Relaxed structures from a DFT study of Mo at the Σ5 (210)[001] symmetric tilt grain boundary in fcc Cu

They can include metastable forms and reference structures, such as a clean host or a free molecule. Learned potentials proposed many of the starting structures, and made any amorphous part.

A periodic cell (Cu179Mo, net moment 1.3 μB), relaxed in r2SCAN with the first 30 atoms held:
180
Lattice="10.727 0 0 3.5757 7.9954 0 0 0 24.6857" pbc="T T T"
Cu 2.682 3.903 0
Cu 6.257 3.903 0
Cu 9.833 3.903 0
Cu 4.47 7.901 0
Cu 8.045 7.901 0
Cu 11.621 7.901 0
Cu 4.47 2.358 1.133
Cu 8.045 2.358 1.133
Cu 11.621 2.358 1.133
Cu 6.257 6.355 1.133
Cu 9.833 6.355 1.133
Cu 13.409 6.355 1.133
Cu 2.682 0.771 1.672
Cu 6.257 0.771 1.672
Cu 9.833 0.771 1.672
Cu 4.47 4.769 1.672
Cu 8.045 4.769 1.672
Cu 11.621 4.769 1.672
Cu 2.682 0.771 23.013
Cu 6.257 0.771 23.013
Cu 9.833 0.771 23.013
Cu 4.47 4.769 23.013
Cu 8.045 4.769 23.013
Cu 11.621 4.769 23.013
Cu 4.47 2.358 23.553
Cu 8.045 2.358 23.553
Cu 11.621 2.358 23.553
Cu 6.257 6.355 23.553
Cu 9.833 6.355 23.553
Cu 13.409 6.355 23.553
Cu 2.68 3.192 2.56
Cu 6.259 3.193 2.561
Cu 9.833 3.191 2.563
Cu 4.467 7.187 2.559
Cu 8.046 7.19 2.562
Cu 11.622 7.188 2.56
Cu 0.89 1.541 3.398
Cu 4.471 1.546 3.398
Cu 8.046 1.544 3.399
Cu 2.679 5.538 3.4
Cu 6.26 5.54 3.402
Cu 9.831 5.54 3.4
Cu 6.252 7.947 4.149
Cu 8.048 3.95 4.158
Cu 11.617 3.948 4.156
Cu 4.468 3.95 4.153
Cu 9.839 7.947 4.153
Cu 13.406 7.945 4.153
Cu 2.675 2.346 4.958
Cu 6.263 2.345 4.962
Cu 9.832 2.34 4.969
Cu 4.465 6.337 4.961
Cu 8.048 6.342 4.966
Cu 11.619 6.335 4.964
Cu 0.885 0.729 5.774
Cu 4.469 0.731 5.755
Cu 8.05 0.728 5.778
Cu 2.675 4.722 5.78
Cu 6.261 4.722 5.775
Cu 9.834 4.719 5.787
Cu 4.469 3.124 6.549
Cu 6.251 7.115 6.539
Cu 9.84 7.115 6.549
Cu 8.053 3.115 6.564
Cu 11.608 3.116 6.566
Cu 13.404 7.114 6.55
Cu 2.681 1.51 7.342
Cu 6.258 1.51 7.348
Cu 9.826 1.501 7.379
Cu 4.471 5.498 7.36
Cu 8.05 5.493 7.362
Cu 11.61 5.497 7.372
Cu 8.043 7.889 8.127
Cu 2.667 3.891 8.18
Cu 6.27 3.893 8.18
Cu 9.829 3.879 8.236
Cu 4.468 7.9 8.164
Cu 11.617 7.891 8.182
Cu 4.469 2.324 8.915
Cu 6.263 6.303 8.909
Cu 9.822 6.303 8.924
Cu 13.41 6.295 8.91
Cu 8.045 2.301 8.956
Cu 11.615 2.305 8.952
Cu 2.725 0.661 9.71
Cu 6.202 0.654 9.72
Cu 9.833 0.635 9.784
Cu 4.478 4.664 9.759
Cu 8.045 4.668 9.788
Cu 11.607 4.666 9.797
Cu 4.488 7.078 10.627
Cu 8.029 7.115 10.638
Cu 2.68 3.124 10.676
Cu 6.262 3.117 10.688
Cu 11.612 7.058 10.656
Mo 9.819 3.006 10.956
Cu 1.026 1.412 11.179
Cu 7.911 1.384 11.179
Cu 4.46 1.536 11.189
Cu 2.707 5.535 11.189
Cu 6.251 5.539 11.201
Cu 9.809 5.562 11.215
Cu 2.73 0.013 12.346
Cu 6.182 0.025 12.346
Cu 9.845 0.119 12.317
Cu 4.468 4.061 12.342
Cu 7.966 4.164 12.4
Cu 11.689 4.176 12.387
Cu 0.873 1.758 13.411
Cu 8.067 1.755 13.409
Cu 4.457 1.672 13.459
Cu 2.715 5.723 13.458
Cu 6.212 5.691 13.479
Cu 9.833 5.705 13.482
Cu 2.696 3.293 14.036
Cu 6.229 3.273 14.042
Cu 9.835 3.321 13.983
Cu 4.465 7.321 14.023
Cu 11.632 7.3 13.992
Cu 8.027 7.259 14.067
Cu 6.273 0.84 14.872
Cu 2.66 0.856 14.886
Cu 9.829 0.865 14.877
Cu 4.459 4.845 14.921
Cu 8.025 4.843 14.913
Cu 11.639 4.859 14.905
Cu 4.465 2.464 15.738
Cu 8.044 2.473 15.722
Cu 11.615 2.481 15.723
Cu 9.839 6.473 15.747
Cu 13.411 6.486 15.738
Cu 6.239 6.478 15.753
Cu 0.884 0.062 16.495
Cu 4.465 0.054 16.496
Cu 8.05 0.056 16.484
Cu 2.68 4.048 16.505
Cu 6.25 4.045 16.507
Cu 9.832 4.049 16.485
Cu 2.675 1.643 17.305
Cu 6.259 1.637 17.297
Cu 9.83 1.648 17.297
Cu 4.462 5.644 17.316
Cu 8.043 5.642 17.309
Cu 11.624 5.641 17.308
Cu 4.468 3.234 18.123
Cu 8.044 3.237 18.116
Cu 11.617 3.239 18.12
Cu 6.253 7.242 18.125
Cu 9.836 7.238 18.12
Cu 13.405 7.24 18.124
Cu 0.889 0.83 18.898
Cu 4.469 0.829 18.898
Cu 8.045 0.83 18.895
Cu 2.68 4.824 18.904
Cu 6.256 4.827 18.899
Cu 9.832 4.826 18.895
Cu 2.679 2.423 19.714
Cu 6.258 2.423 19.71
Cu 9.831 2.424 19.711
Cu 4.468 6.424 19.718
Cu 8.046 6.424 19.711
Cu 11.62 6.421 19.716
Cu 2.681 0.018 20.529
Cu 6.258 0.016 20.526
Cu 9.83 0.016 20.529
Cu 4.47 4.012 20.528
Cu 8.045 4.013 20.524
Cu 11.618 4.012 20.527
Cu 0.892 1.588 21.28
Cu 4.471 1.588 21.28
Cu 8.044 1.589 21.279
Cu 2.681 5.585 21.28
Cu 6.259 5.587 21.278
Cu 9.832 5.586 21.278
Cu 2.681 3.217 22.123
Cu 6.259 3.217 22.122
Cu 9.832 3.217 22.123
Cu 4.47 7.216 22.125
Cu 8.046 7.215 22.124
Cu 11.62 7.215 22.126

A periodic cell (Cu179Mo, net moment 1.6 μB), relaxed in r2SCAN with the first 30 atoms held:
180
Lattice="10.727 0 0 3.5757 7.9954 0 0 0 24.6857" pbc="T T T"
Cu 2.682 3.903 0
Cu 6.257 3.903 0
Cu 9.833 3.903 0
Cu 4.47 7.901 0
Cu 8.045 7.901 0
Cu 11.621 7.901 0
Cu 4.47 2.358 1.133
Cu 8.045 2.358 1.133
Cu 11.621 2.358 1.133
Cu 6.257 6.355 1.133
Cu 9.833 6.355 1.133
Cu 13.409 6.355 1.133
Cu 2.682 0.771 1.672
Cu 6.257 0.771 1.672
Cu 9.833 0.771 1.672
Cu 4.47 4.769 1.672
Cu 8.045 4.769 1.672
Cu 11.621 4.769 1.672
Cu 2.682 0.771 23.013
Cu 6.257 0.771 23.013
Cu 9.833 0.771 23.013
Cu 4.47 4.769 23.013
Cu 8.045 4.769 23.013
Cu 11.621 4.769 23.013
Cu 4.47 2.358 23.553
Cu 8.045 2.358 23.553
Cu 11.621 2.358 23.553
Cu 6.257 6.355 23.553
Cu 9.833 6.355 23.553
Cu 13.409 6.355 23.553
Cu 2.682 3.205 2.557
Cu 6.257 3.205 2.557
Cu 9.833 3.205 2.558
Cu 4.47 7.2 2.558
Cu 8.045 7.201 2.559
Cu 11.622 7.202 2.557
Cu 0.894 1.562 3.397
Cu 4.471 1.564 3.398
Cu 8.045 1.564 3.398
Cu 2.681 5.561 3.4
Cu 6.256 5.561 3.401
Cu 9.834 5.562 3.4
Cu 8.043 3.979 4.149
Cu 9.834 7.976 4.15
Cu 13.408 7.976 4.15
Cu 4.47 3.978 4.152
Cu 11.621 3.978 4.152
Cu 6.256 7.976 4.151
Cu 2.681 2.38 4.953
Cu 6.258 2.382 4.96
Cu 9.832 2.38 4.959
Cu 4.467 6.377 4.963
Cu 8.045 6.376 4.962
Cu 11.622 6.375 4.961
Cu 0.889 0.774 5.769
Cu 4.472 0.775 5.767
Cu 8.045 0.774 5.77
Cu 2.686 4.766 5.777
Cu 6.254 4.772 5.777
Cu 9.831 4.768 5.773
Cu 8.044 3.177 6.549
Cu 6.256 7.173 6.549
Cu 9.835 7.17 6.546
Cu 13.406 7.168 6.549
Cu 4.468 3.171 6.552
Cu 11.622 3.171 6.55
Cu 2.68 1.57 7.35
Cu 6.263 1.571 7.359
Cu 9.827 1.572 7.357
Cu 4.466 5.563 7.371
Cu 8.045 5.568 7.365
Cu 11.621 5.554 7.356
Cu 2.679 3.957 8.188
Cu 6.256 3.971 8.174
Cu 9.833 3.965 8.173
Cu 4.457 7.969 8.156
Cu 8.052 7.969 8.155
Cu 11.622 7.959 8.164
Cu 4.473 2.383 8.927
Cu 8.046 2.387 8.93
Cu 11.613 2.384 8.929
Cu 6.248 6.389 8.922
Cu 9.853 6.374 8.919
Cu 13.391 6.369 8.923
Cu 2.68 0.763 9.745
Cu 6.275 0.744 9.752
Cu 9.811 0.746 9.756
Cu 4.465 4.729 9.779
Cu 11.621 4.733 9.782
Cu 8.043 4.761 9.759
Cu 6.28 3.193 10.633
Cu 9.806 3.19 10.648
Cu 4.436 7.173 10.591
Cu 8.073 7.181 10.595
Cu 2.68 3.155 10.713
Cu 11.622 7.172 10.671
Cu 0.85 1.595 11.196
Cu 4.513 1.599 11.197
Cu 8.04 1.587 11.21
Cu 2.683 5.574 11.207
Cu 6.257 5.611 11.201
Cu 9.825 5.589 11.206
Cu 6.239 0.024 12.341
Cu 9.847 0.022 12.343
Mo 2.674 0.083 12.344
Cu 4.502 4.026 12.343
Cu 8.032 4.039 12.342
Cu 11.592 4.04 12.343
Cu 0.85 1.599 13.489
Cu 4.509 1.601 13.49
Cu 8.038 1.59 13.475
Cu 2.682 5.577 13.476
Cu 6.252 5.61 13.482
Cu 9.826 5.591 13.478
Cu 2.679 3.159 13.976
Cu 9.805 3.193 14.037
Cu 11.62 7.176 14.012
Cu 6.276 3.193 14.053
Cu 4.433 7.177 14.093
Cu 8.07 7.179 14.089
Cu 6.273 0.745 14.932
Cu 9.809 0.749 14.929
Cu 2.679 0.764 14.943
Cu 4.463 4.732 14.908
Cu 11.62 4.735 14.902
Cu 8.041 4.762 14.924
Cu 4.471 2.387 15.759
Cu 8.043 2.39 15.755
Cu 11.611 2.388 15.755
Cu 6.248 6.39 15.763
Cu 9.851 6.376 15.766
Cu 13.389 6.371 15.761
Cu 2.676 3.959 16.499
Cu 6.255 3.971 16.511
Cu 9.832 3.967 16.511
Cu 4.455 7.972 16.529
Cu 8.05 7.971 16.529
Cu 11.621 7.96 16.519
Cu 2.679 1.572 17.335
Cu 6.261 1.573 17.326
Cu 9.824 1.574 17.328
Cu 4.464 5.566 17.315
Cu 8.044 5.569 17.32
Cu 11.62 5.556 17.329
Cu 4.467 3.173 18.133
Cu 8.043 3.179 18.137
Cu 11.62 3.172 18.136
Cu 6.254 7.175 18.136
Cu 9.834 7.172 18.139
Cu 13.404 7.169 18.137
Cu 0.89 0.775 18.917
Cu 4.47 0.776 18.917
Cu 8.044 0.774 18.914
Cu 2.685 4.766 18.909
Cu 6.253 4.774 18.907
Cu 9.829 4.769 18.912
Cu 2.68 2.381 19.732
Cu 6.258 2.383 19.725
Cu 9.831 2.38 19.727
Cu 4.466 6.378 19.722
Cu 8.045 6.376 19.722
Cu 11.621 6.376 19.724
Cu 4.47 3.979 20.534
Cu 8.043 3.98 20.536
Cu 11.62 3.979 20.534
Cu 6.257 7.977 20.534
Cu 9.832 7.977 20.535
Cu 13.408 7.976 20.536
Cu 0.893 1.562 21.289
Cu 4.471 1.564 21.287
Cu 8.044 1.564 21.287
Cu 2.681 5.561 21.285
Cu 6.256 5.562 21.284
Cu 9.834 5.562 21.285
Cu 2.682 3.206 22.129
Cu 6.257 3.204 22.128
Cu 9.833 3.205 22.127
Cu 4.469 7.2 22.127
Cu 8.044 7.201 22.127
Cu 11.621 7.201 22.128

A periodic cell (Cu179Mo), relaxed in r2SCAN with the first 30 atoms held:
180
Lattice="10.727 0 0 3.5757 7.9954 0 0 0 24.6857" pbc="T T T"
Cu 2.682 3.903 0
Cu 6.257 3.903 0
Cu 9.833 3.903 0
Cu 4.47 7.901 0
Cu 8.045 7.901 0
Cu 11.621 7.901 0
Cu 4.47 2.358 1.133
Cu 8.045 2.358 1.133
Cu 11.621 2.358 1.133
Cu 6.257 6.355 1.133
Cu 9.833 6.355 1.133
Cu 13.409 6.355 1.133
Cu 2.682 0.771 1.672
Cu 6.257 0.771 1.672
Cu 9.833 0.771 1.672
Cu 4.47 4.769 1.672
Cu 8.045 4.769 1.672
Cu 11.621 4.769 1.672
Cu 2.682 0.771 23.013
Cu 6.257 0.771 23.013
Cu 9.833 0.771 23.013
Cu 4.47 4.769 23.013
Cu 8.045 4.769 23.013
Cu 11.621 4.769 23.013
Cu 4.47 2.358 23.553
Cu 8.045 2.358 23.553
Cu 11.621 2.358 23.553
Cu 6.257 6.355 23.553
Cu 9.833 6.355 23.553
Cu 13.409 6.355 23.553
Cu 2.681 3.207 2.553
Cu 6.257 3.207 2.558
Cu 9.834 3.206 2.558
Cu 4.469 7.204 2.559
Cu 8.045 7.201 2.56
Cu 11.622 7.203 2.557
Cu 0.893 1.566 3.4
Cu 4.47 1.567 3.398
Cu 8.045 1.567 3.398
Cu 2.688 5.563 3.402
Cu 6.253 5.566 3.402
Cu 9.832 5.564 3.399
Cu 8.044 3.985 4.149
Cu 9.833 7.981 4.149
Cu 4.468 3.979 4.154
Cu 11.623 3.983 4.153
Cu 6.258 7.981 4.155
Cu 13.408 7.98 4.153
Cu 2.681 2.385 4.955
Cu 6.258 2.386 4.961
Cu 9.833 2.387 4.958
Cu 4.469 6.382 4.969
Cu 8.044 6.384 4.964
Cu 11.622 6.379 4.954
Cu 0.888 0.78 5.774
Cu 4.472 0.779 5.772
Cu 8.047 0.782 5.771
Cu 2.68 4.772 5.782
Cu 6.255 4.78 5.776
Cu 9.835 4.776 5.771
Cu 8.046 3.183 6.546
Cu 9.849 7.174 6.543
Cu 13.397 7.172 6.548
Cu 4.47 3.181 6.554
Cu 11.62 3.179 6.555
Cu 6.25 7.183 6.557
Cu 2.684 1.583 7.361
Cu 6.261 1.577 7.357
Cu 9.827 1.58 7.361
Cu 4.457 5.564 7.372
Cu 8.051 5.585 7.352
Cu 11.624 5.571 7.367
Cu 2.681 3.965 8.197
Cu 6.27 3.983 8.162
Cu 9.821 3.99 8.164
Cu 4.445 7.965 8.17
Cu 8.07 7.969 8.169
Cu 11.62 7.982 8.171
Cu 4.5 2.425 8.946
Cu 8.043 2.414 8.931
Cu 11.592 2.405 8.941
Cu 6.252 6.369 8.915
Cu 9.844 6.396 8.938
Cu 13.397 6.392 8.941
Cu 6.27 0.781 9.769
Cu 9.812 0.769 9.775
Cu 4.46 4.778 9.797
Cu 8.052 4.797 9.772
Cu 11.617 4.757 9.766
Mo 2.685 0.765 9.85
Cu 9.8 3.228 10.639
Cu 6.288 3.264 10.649
Cu 11.611 7.211 10.649
Cu 2.679 3.214 10.714
Cu 4.403 7.192 10.711
Cu 8.115 7.204 10.713
Cu 8.035 1.629 11.218
Cu 2.626 5.612 11.23
Cu 9.871 5.6 11.226
Cu 6.264 5.681 11.209
Cu 0.802 1.656 11.264
Cu 4.564 1.674 11.266
Cu 4.477 4.09 12.346
Cu 8.045 4.063 12.341
Cu 6.285 0.045 12.372
Cu 2.682 0.065 12.39
Cu 9.799 0.052 12.371
Cu 11.607 4.037 12.367
Cu 0.904 1.57 13.52
Cu 4.455 1.569 13.517
Cu 8.043 1.585 13.485
Cu 2.677 5.583 13.491
Cu 6.262 5.574 13.482
Cu 9.829 5.582 13.489
Cu 2.685 3.173 14.029
Cu 6.25 3.165 14.002
Cu 9.831 3.162 14.017
Cu 4.468 7.159 14.044
Cu 8.045 7.16 14.046
Cu 11.617 7.167 14.047
Cu 6.259 0.742 14.924
Cu 9.826 0.736 14.925
Cu 4.47 4.73 14.912
Cu 8.044 4.724 14.912
Cu 11.617 4.728 14.918
Cu 2.679 0.732 14.955
Cu 4.47 2.38 15.768
Cu 8.041 2.376 15.756
Cu 11.619 2.377 15.771
Cu 6.255 6.369 15.754
Cu 9.833 6.373 15.76
Cu 13.405 6.372 15.761
Cu 2.681 3.959 16.511
Cu 6.257 3.957 16.505
Cu 9.829 3.958 16.508
Cu 4.462 7.955 16.521
Cu 8.051 7.955 16.518
Cu 11.619 7.958 16.519
Cu 2.683 1.565 17.335
Cu 6.256 1.562 17.328
Cu 9.829 1.564 17.324
Cu 4.468 5.556 17.321
Cu 8.045 5.558 17.319
Cu 11.619 5.558 17.323
Cu 4.471 3.17 18.139
Cu 8.043 3.168 18.134
Cu 11.619 3.17 18.138
Cu 6.257 7.165 18.131
Cu 9.834 7.164 18.138
Cu 13.406 7.165 18.139
Cu 0.892 0.77 18.913
Cu 4.469 0.767 18.913
Cu 8.045 0.768 18.914
Cu 2.681 4.765 18.912
Cu 6.257 4.765 18.909
Cu 9.83 4.765 18.91
Cu 2.681 2.377 19.728
Cu 6.258 2.375 19.726
Cu 9.831 2.376 19.725
Cu 4.47 6.373 19.723
Cu 8.044 6.372 19.724
Cu 11.619 6.371 19.726
Cu 4.47 3.976 20.535
Cu 8.045 3.975 20.534
Cu 11.62 3.975 20.536
Cu 6.257 7.973 20.533
Cu 9.832 7.973 20.534
Cu 13.408 7.973 20.535
Cu 0.893 1.56 21.287
Cu 4.47 1.561 21.287
Cu 8.045 1.56 21.288
Cu 2.682 5.557 21.287
Cu 6.259 5.558 21.286
Cu 9.832 5.557 21.286
Cu 2.683 3.202 22.127
Cu 6.258 3.203 22.126
Cu 9.832 3.2 22.127
Cu 4.47 7.199 22.126
Cu 8.045 7.2 22.126
Cu 11.621 7.199 22.126

A periodic cell (Cu179Mo), relaxed in r2SCAN with the first 30 atoms held:
180
Lattice="10.727 0 0 3.5757 7.9954 0 0 0 24.6857" pbc="T T T"
Cu 2.682 3.903 0
Cu 6.257 3.903 0
Cu 9.833 3.903 0
Cu 4.47 7.901 0
Cu 8.045 7.901 0
Cu 11.621 7.901 0
Cu 4.47 2.358 1.133
Cu 8.045 2.358 1.133
Cu 11.621 2.358 1.133
Cu 6.257 6.355 1.133
Cu 9.833 6.355 1.133
Cu 13.409 6.355 1.133
Cu 2.682 0.771 1.672
Cu 6.257 0.771 1.672
Cu 9.833 0.771 1.672
Cu 4.47 4.769 1.672
Cu 8.045 4.769 1.672
Cu 11.621 4.769 1.672
Cu 2.682 0.771 23.013
Cu 6.257 0.771 23.013
Cu 9.833 0.771 23.013
Cu 4.47 4.769 23.013
Cu 8.045 4.769 23.013
Cu 11.621 4.769 23.013
Cu 4.47 2.358 23.553
Cu 8.045 2.358 23.553
Cu 11.621 2.358 23.553
Cu 6.257 6.355 23.553
Cu 9.833 6.355 23.553
Cu 13.409 6.355 23.553
Cu 2.685 3.201 2.556
Cu 6.257 3.201 2.556
Cu 9.83 3.199 2.558
Cu 4.469 7.2 2.562
Cu 8.04 7.197 2.556
Cu 11.627 7.195 2.558
Cu 0.895 1.559 3.4
Cu 4.471 1.559 3.399
Cu 8.042 1.555 3.4
Cu 2.685 5.556 3.399
Cu 6.256 5.56 3.4
Cu 9.83 5.556 3.399
Cu 8.04 3.972 4.147
Cu 11.62 3.976 4.13
Cu 9.831 7.961 4.138
Cu 4.475 3.973 4.152
Cu 6.257 7.973 4.156
Cu 13.41 7.969 4.158
Cu 2.689 2.374 4.953
Cu 6.26 2.372 4.964
Cu 9.823 2.37 4.953
Cu 4.473 6.373 4.965
Cu 8.044 6.367 4.962
Cu 11.618 6.365 4.965
Cu 0.889 0.771 5.78
Cu 4.493 0.756 5.763
Cu 8.025 0.75 5.768
Cu 2.688 4.768 5.767
Cu 6.261 4.762 5.777
Cu 9.823 4.763 5.766
Cu 4.48 3.159 6.549
Cu 11.62 3.179 6.51
Cu 6.264 7.17 6.546
Cu 8.035 3.163 6.553
Cu 9.831 7.158 6.562
Cu 13.402 7.153 6.555
Cu 9.8 1.545 7.343
Cu 2.713 1.551 7.341
Cu 6.256 1.559 7.38
Cu 4.491 5.554 7.357
Cu 8.03 5.569 7.366
Cu 11.614 5.552 7.371
Cu 2.712 3.993 8.16
Cu 6.259 3.956 8.189
Cu 9.799 3.99 8.162
Cu 4.472 7.924 8.168
Cu 8.045 7.956 8.187
Cu 11.614 7.951 8.191
Cu 4.457 2.381 8.943
Cu 8.056 2.378 8.944
Cu 6.263 6.366 8.943
Cu 13.411 6.377 8.938
Mo 11.619 2.382 8.952
Cu 9.822 6.389 8.95
Cu 2.697 0.72 9.801
Cu 9.815 0.712 9.803
Cu 6.252 0.753 9.789
Cu 4.466 4.742 9.788
Cu 8.044 4.741 9.789
Cu 11.618 4.799 9.788
Cu 2.677 3.192 10.705
Cu 6.253 3.181 10.669
Cu 9.833 3.183 10.707
Cu 4.477 7.165 10.667
Cu 8.052 7.172 10.688
Cu 11.597 7.19 10.701
Cu 4.465 1.602 11.223
Cu 8.041 1.611 11.224
Cu 2.682 5.608 11.221
Cu 6.258 5.586 11.222
Cu 9.823 5.581 11.227
Cu 0.892 1.544 11.286
Cu 2.688 0.043 12.369
Cu 9.823 0.044 12.368
Cu 6.249 0.058 12.355
Cu 11.624 4.043 12.365
Cu 4.478 4.063 12.361
Cu 8.024 4.053 12.366
Cu 0.893 1.605 13.54
Cu 4.474 1.61 13.489
Cu 8.033 1.605 13.489
Cu 2.679 5.601 13.486
Cu 6.255 5.618 13.49
Cu 9.83 5.598 13.488
Cu 2.689 3.196 14.034
Cu 6.252 3.202 14.041
Cu 9.822 3.192 14.034
Cu 4.463 7.197 14.029
Cu 8.052 7.195 14.034
Cu 11.612 7.188 14.027
Cu 2.692 0.762 14.924
Cu 6.255 0.763 14.923
Cu 9.819 0.759 14.922
Cu 4.47 4.767 14.922
Cu 8.038 4.764 14.92
Cu 11.619 4.754 14.911
Cu 4.47 2.403 15.763
Cu 8.04 2.403 15.761
Cu 11.619 2.409 15.778
Cu 6.256 6.401 15.762
Cu 9.83 6.397 15.757
Cu 13.406 6.397 15.757
Cu 2.683 3.981 16.514
Cu 6.255 3.983 16.518
Cu 9.827 3.984 16.511
Cu 4.468 7.98 16.511
Cu 8.045 7.978 16.516
Cu 11.617 7.975 16.512
Cu 2.682 1.582 17.325
Cu 6.257 1.581 17.325
Cu 9.83 1.581 17.321
Cu 4.469 5.581 17.326
Cu 8.043 5.58 17.325
Cu 11.62 5.576 17.318
Cu 4.47 3.187 18.14
Cu 8.045 3.187 18.138
Cu 11.619 3.188 18.141
Cu 6.257 7.184 18.139
Cu 9.832 7.182 18.136
Cu 13.407 7.183 18.136
Cu 0.893 0.784 18.91
Cu 4.469 0.784 18.911
Cu 8.044 0.783 18.91
Cu 2.681 4.783 18.91
Cu 6.258 4.782 18.914
Cu 9.832 4.78 18.911
Cu 2.681 2.389 19.724
Cu 6.257 2.388 19.725
Cu 9.832 2.387 19.724
Cu 4.469 6.387 19.726
Cu 8.046 6.386 19.725
Cu 11.619 6.384 19.721
Cu 4.469 3.988 20.536
Cu 8.046 3.986 20.536
Cu 11.621 3.986 20.536
Cu 6.258 7.985 20.535
Cu 9.833 7.985 20.533
Cu 13.408 7.984 20.535
Cu 0.894 1.568 21.286
Cu 4.469 1.569 21.286
Cu 8.046 1.568 21.285
Cu 2.681 5.566 21.285
Cu 6.259 5.566 21.286
Cu 9.834 5.566 21.285
Cu 2.681 3.208 22.128
Cu 6.258 3.207 22.127
Cu 9.833 3.206 22.127
Cu 4.47 7.205 22.127
Cu 8.046 7.204 22.127
Cu 11.62 7.203 22.124
